Relaxed structures from a DFT study of the reaction Cu(hfac)2* → Cu(CF3C(O)CC(CF3)O)(hfac)* + H* on Al-terminated θ-CuAl2(001) precovered with 3.8 CH3 per nm²

They can include metastable forms and reference structures, such as a clean host or a free molecule. Learned potentials proposed many of the starting structures, and made any amorphous part.

A slab (Al80C7Cu30H21), relaxed in rev-vdW-DF2 with the first 60 atoms held:
138
Lattice="13.5152 0 0 0 13.5152 0 0 0 25" pbc="T T F"
Al 2.275 0.068 6
Al 5.474 0.428 6
Al 13.447 2.275 6
Al 3.131 2.635 6
Al 7.681 2.771 6
Al 10.88 3.131 6
Al 5.338 4.978 6
Al 8.537 5.338 6
Al 13.087 5.474 6
Al 2.771 5.834 6
Al 10.744 7.681 6
Al 0.428 8.041 6
Al 4.978 8.177 6
Al 8.177 8.537 6
Al 2.635 10.384 6
Al 5.834 10.744 6
Al 10.384 10.88 6
Al 0.068 11.24 6
Al 8.041 13.087 6
Al 11.24 13.447 6
Cu 0 0 7.218
Cu 9.461 1.352 7.218
Cu 5.406 2.703 7.218
Cu 1.352 4.055 7.218
Cu 10.812 5.406 7.218
Cu 6.758 6.758 7.218
Cu 2.703 8.109 7.218
Cu 12.164 9.461 7.218
Cu 8.109 10.812 7.218
Cu 4.055 12.164 7.218
Al 3.987 0.924 8.435
Al 7.186 1.284 8.435
Al 11.736 1.419 8.435
Al 1.419 1.779 8.435
Al 9.393 3.627 8.435
Al 12.591 3.987 8.435
Al 3.627 4.122 8.435
Al 6.826 4.482 8.435
Al 1.284 6.33 8.435
Al 4.482 6.69 8.435
Al 9.033 6.826 8.435
Al 12.232 7.186 8.435
Al 6.69 9.033 8.435
Al 9.889 9.393 8.435
Al 0.924 9.529 8.435
Al 4.122 9.889 8.435
Al 12.096 11.736 8.435
Al 1.779 12.096 8.435
Al 6.33 12.232 8.435
Al 9.529 12.591 8.435
Cu 0 0 9.653
Cu 9.461 1.352 9.653
Cu 5.406 2.703 9.653
Cu 1.352 4.055 9.653
Cu 10.812 5.406 9.653
Cu 6.758 6.758 9.653
Cu 2.703 8.109 9.653
Cu 12.164 9.461 9.653
Cu 8.109 10.812 9.653
Cu 4.055 12.164 9.653
Al 10.935 3.087 10.736
Al 3.095 2.567 10.751
Al 7.669 2.713 10.845
Al 5.299 4.981 10.791
Al 8.526 5.285 10.791
Al 13.094 5.49 10.81
Al 2.776 5.836 10.799
Al 10.706 7.705 10.771
Al 0.447 8.079 10.834
Al 4.951 8.244 10.796
Al 8.176 8.545 10.806
Al 5.81 10.793 10.829
Al 10.407 10.954 10.762
Al 2.251 -0.001 10.866
Al 11.274 0.014 10.93
Al 5.473 0.411 10.908
Al 13.485 2.239 10.87
Al 0.151 11.229 10.865
Al 7.973 13.103 10.854
Al 2.655 10.383 10.97
Cu 5.436 2.707 12.129
Cu 1.32 4.013 12.109
Cu 10.798 5.408 12.092
Cu 6.76 6.77 12.106
Cu 12.2 9.458 12.096
Cu 8.073 10.816 12.096
Cu 0.008 0.036 12.212
Cu 9.424 1.323 12.152
Cu 2.678 8.137 12.169
Cu 4.031 12.158 12.209
Al 3.783 1.109 12.991
Al 12.438 3.735 12.959
Al 6.916 4.542 13.022
Al 9.075 6.948 13.05
Al 12.227 7.12 13.015
Al 6.497 9.039 12.959
Al 12.041 11.712 13.045
Al 9.56 12.52 13.034
Al 9.455 3.64 13.058
Al 3.595 4.123 13.075
Al 1.244 6.259 13.062
Al 4.458 6.612 13.059
Al 9.915 9.449 13.084
Al 6.161 11.711 13.443
Al 7.367 1.851 13.508
Al 0.708 8.976 13.511
Al 3.93 9.876 13.511
Al 1.947 12.712 13.544
Al 11.582 1.176 13.571
Al 1.171 1.974 13.578
C 6.501 11.999 15.38
C 11.341 0.879 15.538
C 7.133 1.725 15.479
C 1.027 2.378 15.536
C 0.348 9.232 15.455
C 3.833 9.611 15.493
C 1.813 12.496 15.52
H 12.779 9.09 15.597
H 7.424 12.563 15.573
H 0.486 3.319 15.72
H 4.444 8.717 15.711
H 10.322 0.531 15.77
H 6.196 1.222 15.755
H 0.612 10.223 15.842
H 6.622 10.998 15.825
H 12.047 0.133 15.935
H 2.05 2.493 15.935
H 7.087 2.757 15.86
H 2.829 9.43 15.893
H 2.268 11.57 15.887
H 0.765 12.539 15.856
H 5.67 12.505 15.893
H 7.967 1.215 15.982
H 4.279 10.454 16.04
H 2.348 13.34 15.982
H 0.532 1.58 16.107
H 11.509 1.825 16.078
H 0.872 8.472 16.055
